Relaxed point defects in WTa6N7 (P-6)

Each is one defect in a periodic cell, named by the atoms that it adds and removes. Nearby atoms may have rearranged, and its site needn't be the most stable one. Unless it was free, the lattice is the bulk crystal's, which may come from another functional.

One interstitial H atom (HN21Ta18W3), relaxed in r2SCAN with the lattice free:
43
Lattice="-3.8856 -6.7301 0 7.7713 0 0 0 0 8.6224" pbc="T T T"
Ta 1.113 -5.786 0.027
Ta -1.679 -4.829 0.027
Ta 3.323 -3.871 0.029
Ta 0.546 -2.889 0.027
Ta 5.553 -1.933 0.029
Ta 2.759 -0.971 0.029
W -0.007 -0.015 0.029
N -0.564 -6.1 1.464
N 4.431 -5.161 1.464
N 1.656 -4.185 1.464
N -1.113 -3.219 1.464
N 3.879 -2.258 1.464
N 1.089 -1.285 1.464
N 6.117 -0.329 1.464
Ta 1.113 -5.786 2.9
Ta -1.679 -4.829 2.9
Ta 3.323 -3.871 2.898
Ta 0.546 -2.889 2.9
Ta 5.553 -1.933 2.898
Ta 2.759 -0.971 2.898
W -0.007 -0.015 2.898
N -0.571 -6.122 4.322
N 4.422 -5.159 4.339
N 1.678 -4.18 4.322
N -1.128 -3.203 4.322
N 3.879 -2.258 4.339
N 1.095 -1.279 4.339
N 6.119 -0.337 4.339
Ta 1.159 -5.834 5.775
Ta -1.743 -4.845 5.775
H -0.007 -4.502 5.775
Ta 3.318 -3.866 5.775
Ta 0.564 -2.826 5.775
Ta 5.551 -1.94 5.775
Ta 2.766 -0.969 5.775
W -0.007 -0.015 5.775
N -0.571 -6.122 7.227
N 4.422 -5.159 7.211
N 1.678 -4.18 7.227
N -1.128 -3.203 7.227
N 3.879 -2.258 7.211
N 1.095 -1.279 7.211
N 6.119 -0.337 7.211
